Relaxed structures: Fm-3m CdF2(110) on Pmc21 AlInN2(100) [wurtzite (11-20)]

3 cells of CdF2(110) on 2 of AlInN2(100), with [001] along [001]; the film is strained by +1.0% and −0.2% in the plane and −0.4% along its normal. The learned potential PET-MAD placed the film on the substrate, for up to three pairs of terminations. DFT then relaxed up to 6 Å on each side of the interface, with the rest of the substrate held and the rest of the film rigid, and the same atoms of each slab alone.

The interface (24 Al, 30 Cd, 60 F, 24 In and 48 N atoms), relaxed in r2SCAN+rVV10:
186
Lattice="5.3682 0 0 0 11.5243 0 0 0 50.4" pbc="T T F"
In 2.756 0.914 6.736
N 4.811 1.071 6.694
N 2.125 4.695 6.697
In 0.07 4.851 6.734
In 2.756 6.677 6.736
N 4.811 6.833 6.694
N 2.125 10.457 6.697
In 0.07 10.613 6.734
N 1.869 2.113 8.24
N 4.555 3.653 8.239
N 1.869 7.875 8.24
N 4.555 9.415 8.239
Al 5.357 1.952 8.256
Al 2.674 3.813 8.256
Al 5.357 7.714 8.256
Al 2.674 9.576 8.256
In 2.675 1.01 9.919
N 4.859 1.095 9.922
N 2.175 4.669 9.924
In 5.359 4.753 9.92
In 2.675 6.772 9.919
N 4.859 6.857 9.922
N 2.175 10.431 9.924
In 5.359 10.515 9.92
Al 0.011 1.957 11.555
N 1.888 2.109 11.555
N 4.572 3.653 11.555
Al 2.695 3.805 11.555
Al 0.011 7.719 11.555
N 1.888 7.871 11.555
N 4.572 9.415 11.555
Al 2.695 9.568 11.555
In 2.688 1.014 13.199
N 4.87 1.093 13.199
In 0.004 4.748 13.199
N 2.185 4.669 13.199
In 2.688 6.776 13.199
N 4.87 6.855 13.199
N 2.185 10.431 13.199
In 0.004 10.511 13.199
Al 0.011 1.957 14.843
N 1.888 2.109 14.843
N 4.572 3.653 14.843
Al 2.695 3.805 14.843
Al 0.011 7.719 14.843
N 1.888 7.871 14.843
N 4.572 9.415 14.843
Al 2.695 9.568 14.843
In 2.688 1.014 16.487
N 4.87 1.093 16.487
In 0.004 4.748 16.487
N 2.185 4.669 16.487
In 2.688 6.776 16.487
N 4.87 6.855 16.487
N 2.185 10.431 16.487
In 0.004 10.511 16.487
Al 0.011 1.957 18.131
N 1.888 2.109 18.131
N 4.572 3.653 18.131
Al 2.695 3.805 18.131
Al 0.011 7.719 18.131
N 1.888 7.871 18.131
N 4.572 9.415 18.131
Al 2.695 9.568 18.131
In 2.688 1.014 19.775
N 4.87 1.093 19.775
In 0.004 4.748 19.775
N 2.185 4.669 19.775
In 2.688 6.776 19.775
N 4.87 6.855 19.775
N 2.185 10.431 19.775
In 0.004 10.511 19.775
Al 0.017 1.971 21.385
Al 2.706 3.806 21.428
Al 0.01 7.717 21.379
N 1.892 7.854 21.442
N 4.571 9.414 21.417
Al 2.69 9.559 21.399
N 1.906 2.091 21.463
N 4.596 3.681 21.454
N 4.814 1.043 22.945
N 4.819 6.852 22.964
N 2.161 10.425 23.013
N 2.2 4.692 23.067
In 5.355 10.51 23.067
In 2.64 1.008 23.209
In 0.01 4.758 23.168
In 2.646 6.783 23.159
Al 5.361 1.936 24.453
Al 5.283 7.822 24.48
Al 2.785 3.758 24.62
Al 2.684 9.541 24.611
N 1.789 2.213 24.786
N 4.598 3.582 24.762
N 1.758 7.91 24.785
N 4.534 9.479 24.764
F 4.589 6.835 25.754
F 2.245 10.713 25.816
F 4.799 1.012 25.892
F 2.422 4.777 26.085
Cd 0.123 10.428 26.514
Cd 0.581 3.252 26.603
Cd 1.302 6.858 26.698
F 0.24 5.095 27.676
F 1.37 8.941 27.681
F 1.221 0.032 28.263
F 4.103 10.697 28.316
F 4.609 2.799 28.41
F 2.004 3.067 28.389
Cd 3.134 1.127 28.473
Cd 3.53 4.845 28.463
F 4.868 7.217 28.539
F 2.311 6.651 28.644
Cd 3.311 8.695 28.644
F 4.615 1.105 30.344
Cd 0.604 10.801 30.346
F 1.956 1.182 30.45
Cd 0.638 3.043 30.371
F 2.013 4.888 30.402
F 4.708 4.959 30.375
Cd 0.677 6.875 30.382
F 1.932 8.883 30.4
F 4.672 8.939 30.448
Cd 3.325 1.154 32.271
F 1.987 3.075 32.271
F 4.663 3.076 32.27
Cd 3.325 4.995 32.271
F 1.987 6.917 32.271
F 4.663 6.917 32.27
Cd 3.325 8.837 32.271
F 1.987 10.758 32.271
F 4.663 10.759 32.27
F 1.979 1.155 34.163
F 4.671 1.155 34.164
Cd 0.641 3.075 34.164
F 1.979 4.997 34.163
F 4.671 4.996 34.164
Cd 0.641 6.916 34.164
F 1.979 8.838 34.163
F 4.671 8.837 34.164
Cd 0.641 10.757 34.164
Cd 3.325 1.154 36.057
F 1.987 3.075 36.057
F 4.663 3.076 36.056
Cd 3.325 4.995 36.057
F 1.987 6.917 36.057
F 4.663 6.917 36.056
Cd 3.325 8.837 36.057
F 1.987 10.758 36.057
F 4.663 10.759 36.056
F 1.979 1.155 37.949
F 1.979 4.997 37.949
F 1.979 8.838 37.949
F 4.671 1.155 37.95
Cd 0.641 3.075 37.95
F 4.671 4.996 37.95
Cd 0.641 6.916 37.95
F 4.671 8.837 37.95
Cd 0.641 10.757 37.95
Cd 3.325 1.153 39.806
F 1.982 3.075 39.84
F 4.666 3.073 39.838
Cd 3.325 4.995 39.806
F 1.982 6.916 39.84
F 4.666 6.915 39.838
Cd 3.325 8.836 39.806
F 1.982 10.758 39.84
F 4.666 10.756 39.838
F 1.954 1.156 41.678
F 4.694 1.156 41.678
F 1.954 4.997 41.678
F 4.694 4.998 41.678
F 1.954 8.839 41.678
F 4.694 8.839 41.678
Cd 0.639 3.076 41.809
Cd 0.639 6.917 41.809
Cd 0.639 10.759 41.809
Cd 3.328 1.155 43.454
Cd 3.328 4.997 43.454
Cd 3.328 8.838 43.454
F 2.058 3.076 43.643
F 4.591 3.072 43.644
F 2.058 6.918 43.643
F 4.591 6.914 43.644
F 2.058 10.759 43.643
F 4.591 10.755 43.644

The strained slab of Fm-3m CdF2(110) alone (30 Cd and 60 F atoms), relaxed in r2SCAN+rVV10:
90
Lattice="5.3682 0 0 0 11.5243 0 0 0 30.24" pbc="T T F"
F 1.909 1.164 6.602
F 4.743 1.165 6.602
F 1.909 5.003 6.603
F 4.743 5.005 6.604
F 1.909 8.845 6.602
F 4.743 8.846 6.602
Cd 0.642 3.084 6.782
Cd 0.642 6.925 6.779
Cd 0.642 10.767 6.779
Cd 3.326 1.163 8.437
Cd 3.326 5.004 8.438
Cd 3.326 8.846 8.437
F 4.641 3.084 8.55
F 2.011 6.925 8.549
F 4.642 6.925 8.549
F 2.011 10.766 8.549
F 4.641 10.767 8.549
F 2.011 3.083 8.55
F 1.984 1.163 10.388
F 4.668 1.163 10.387
Cd 0.642 3.083 10.425
F 1.982 5.003 10.388
F 4.67 5.003 10.387
Cd 0.643 6.925 10.425
F 1.984 8.845 10.388
F 4.669 8.845 10.387
Cd 0.642 10.766 10.424
Cd 3.326 1.163 12.28
F 1.988 3.085 12.281
F 4.665 3.086 12.279
Cd 3.326 5.005 12.28
F 1.988 6.926 12.281
F 4.665 6.927 12.279
Cd 3.326 8.846 12.28
F 1.988 10.768 12.281
F 4.665 10.768 12.279
F 1.981 1.165 14.172
F 4.672 1.164 14.174
Cd 0.642 3.084 14.173
F 1.981 5.006 14.172
F 4.672 5.006 14.174
Cd 0.642 6.926 14.173
F 1.981 8.848 14.172
F 4.672 8.847 14.174
Cd 0.642 10.767 14.173
Cd 3.326 1.163 16.066
F 1.988 3.085 16.067
F 4.665 3.086 16.065
Cd 3.326 5.005 16.066
F 1.988 6.926 16.067
F 4.665 6.927 16.065
Cd 3.326 8.846 16.066
F 1.988 10.768 16.067
F 4.665 10.768 16.065
F 1.981 1.165 17.958
F 4.672 1.164 17.96
Cd 0.642 3.084 17.959
F 1.981 5.006 17.958
F 4.672 5.006 17.96
Cd 0.642 6.926 17.959
F 1.981 8.848 17.958
F 4.672 8.847 17.96
Cd 0.642 10.767 17.959
Cd 3.326 1.163 19.815
F 1.983 3.084 19.849
F 4.668 3.083 19.847
Cd 3.326 5.005 19.815
F 1.983 6.926 19.849
F 4.668 6.925 19.847
Cd 3.326 8.846 19.815
F 1.983 10.767 19.849
F 4.668 10.766 19.847
F 1.955 1.166 21.688
F 4.696 1.166 21.687
F 1.955 5.007 21.688
F 4.696 5.007 21.687
F 1.955 8.849 21.688
F 4.696 8.849 21.687
Cd 0.64 3.086 21.818
Cd 0.64 6.927 21.818
Cd 0.64 10.769 21.818
Cd 3.329 1.165 23.464
Cd 3.329 5.006 23.464
Cd 3.329 8.848 23.464
F 2.059 3.086 23.652
F 4.592 3.082 23.653
F 2.059 6.927 23.652
F 4.592 6.924 23.653
F 2.059 10.769 23.652
F 4.592 10.765 23.653

The interface (24 Al, 30 Cd, 60 F, 24 In and 48 N atoms), relaxed in r2SCAN+rVV10:
186
Lattice="5.3682 0 0 0 11.5243 0 0 0 50.4" pbc="T T F"
N 1.823 2.096 6.599
N 4.508 3.668 6.597
N 1.823 7.858 6.599
N 4.508 9.431 6.597
Al 0.074 2.176 6.912
Al 2.759 3.588 6.913
Al 0.074 7.938 6.912
Al 2.759 9.351 6.913
In 2.658 0.975 8.183
In 5.342 4.79 8.184
In 2.658 6.738 8.183
In 5.342 10.552 8.184
N 4.833 1.093 8.305
N 2.15 4.671 8.306
N 4.833 6.856 8.305
N 2.15 10.434 8.306
Al 0.015 1.969 9.941
N 1.902 2.084 9.893
N 4.587 3.679 9.893
Al 2.7 3.794 9.941
Al 0.015 7.731 9.941
N 1.902 7.846 9.893
N 4.587 9.441 9.893
Al 2.7 9.556 9.941
In 2.688 1.014 11.554
N 4.87 1.093 11.554
In 0.004 4.748 11.554
N 2.185 4.669 11.554
In 2.688 6.776 11.554
N 4.87 6.855 11.554
N 2.185 10.431 11.554
In 0.004 10.511 11.554
Al 0.011 1.957 13.198
N 1.888 2.109 13.198
N 4.572 3.653 13.198
Al 2.695 3.805 13.198
Al 0.011 7.719 13.198
N 1.888 7.871 13.198
N 4.572 9.415 13.198
Al 2.695 9.568 13.198
In 2.688 1.014 14.842
N 4.87 1.093 14.842
In 0.004 4.748 14.842
N 2.185 4.669 14.842
In 2.688 6.776 14.842
N 4.87 6.855 14.842
N 2.185 10.431 14.842
In 0.004 10.511 14.842
Al 0.011 1.957 16.486
N 1.888 2.109 16.486
N 4.572 3.653 16.486
Al 2.695 3.805 16.486
Al 0.011 7.719 16.486
N 1.888 7.871 16.486
N 4.572 9.415 16.486
Al 2.695 9.568 16.486
In 2.688 1.014 18.13
N 4.87 1.093 18.13
In 0.004 4.748 18.13
N 2.185 4.669 18.13
In 2.688 6.776 18.13
N 4.87 6.855 18.13
N 2.185 10.431 18.13
In 0.004 10.511 18.13
Al 0.011 1.957 19.774
N 1.888 2.109 19.774
N 4.572 3.653 19.774
Al 2.695 3.805 19.774
Al 0.011 7.719 19.774
N 1.888 7.871 19.774
N 4.572 9.415 19.774
Al 2.695 9.568 19.774
In 2.674 1.019 21.421
N 4.853 1.085 21.386
N 2.172 4.646 21.438
In 5.352 4.729 21.432
In 2.674 6.756 21.422
N 4.854 6.831 21.381
N 2.172 10.437 21.404
In 5.356 10.503 21.436
Al 5.344 1.911 23.043
Al 5.339 7.687 23.047
Al 2.678 9.541 23.027
N 1.852 2.1 23.096
N 4.55 3.612 23.118
Al 2.674 3.795 23.106
N 1.848 7.86 23.061
N 4.549 9.388 23.071
N 4.746 0.917 24.522
In 2.625 0.875 24.647
In 0.014 4.86 24.608
N 4.786 6.822 24.6
N 2.134 10.352 24.628
N 2.141 4.778 24.669
In 2.703 6.854 24.707
In 0.007 10.392 24.758
F 1.948 2.178 26.168
F 4.781 9.097 26.366
Cd 5.099 1.68 26.511
F 4.915 3.949 26.567
F 1.957 7.5 26.633
Cd 2.584 9.733 26.742
Cd 2.492 4.327 26.763
F 0.842 11.277 26.89
F 3.546 0.19 27.389
Cd 0.004 7.505 28.036
F 3.034 2.938 28.404
F 1.234 5.431 28.352
F 3.879 5.84 28.385
F 1.239 9.335 28.586
F 0.329 1.83 28.716
F 3.846 9.176 28.721
Cd 5.122 11.033 28.783
Cd 5.007 3.955 28.882
F 0.888 7.425 30.305
Cd 2.354 1.837 30.386
F 3.708 11.492 30.449
F 1.1 3.755 30.53
Cd 2.386 5.704 30.454
Cd 2.411 9.366 30.514
F 1.128 11.373 30.511
F 3.686 3.789 30.648
F 3.595 7.507 30.666
F 1.062 1.801 32.376
F 3.754 1.8 32.378
Cd 5.093 3.72 32.377
F 1.062 5.642 32.376
F 3.754 5.642 32.378
Cd 5.093 7.562 32.377
F 1.062 9.484 32.376
F 3.754 9.483 32.378
Cd 5.093 11.403 32.377
Cd 2.408 1.8 34.27
F 1.07 3.721 34.271
F 3.747 3.722 34.269
Cd 2.408 5.641 34.27
F 1.07 7.562 34.271
F 3.747 7.563 34.269
Cd 2.408 9.482 34.27
F 1.07 11.404 34.271
F 3.747 11.404 34.269
F 1.062 1.801 36.162
F 3.754 1.8 36.164
Cd 5.093 3.72 36.163
F 1.062 5.642 36.162
F 3.754 5.642 36.164
Cd 5.093 7.562 36.163
F 1.062 9.484 36.162
F 3.754 9.483 36.164
Cd 5.093 11.403 36.163
Cd 2.408 1.8 38.056
F 1.07 3.721 38.057
F 3.747 3.722 38.055
Cd 2.408 5.641 38.056
F 1.07 7.562 38.057
F 3.747 7.563 38.055
Cd 2.408 9.482 38.056
F 1.07 11.404 38.057
F 3.747 11.404 38.055
F 1.065 1.798 39.944
F 3.749 1.8 39.946
Cd 5.092 3.72 39.912
F 1.065 5.64 39.944
F 3.749 5.641 39.946
Cd 5.092 7.561 39.912
F 1.065 9.481 39.944
F 3.749 9.482 39.946
Cd 5.092 11.403 39.912
F 1.093 3.723 41.784
F 3.721 3.723 41.785
F 1.093 7.564 41.784
F 3.721 7.564 41.785
F 1.093 11.405 41.784
F 3.721 11.405 41.785
Cd 2.406 1.801 41.915
Cd 2.406 5.643 41.915
Cd 2.406 9.484 41.915
Cd 5.095 3.722 43.561
Cd 5.095 7.563 43.561
Cd 5.095 11.405 43.561
F 0.99 1.798 43.75
F 3.825 1.801 43.749
F 0.99 5.639 43.75
F 3.825 5.643 43.749
F 0.99 9.48 43.75
F 3.825 9.484 43.749
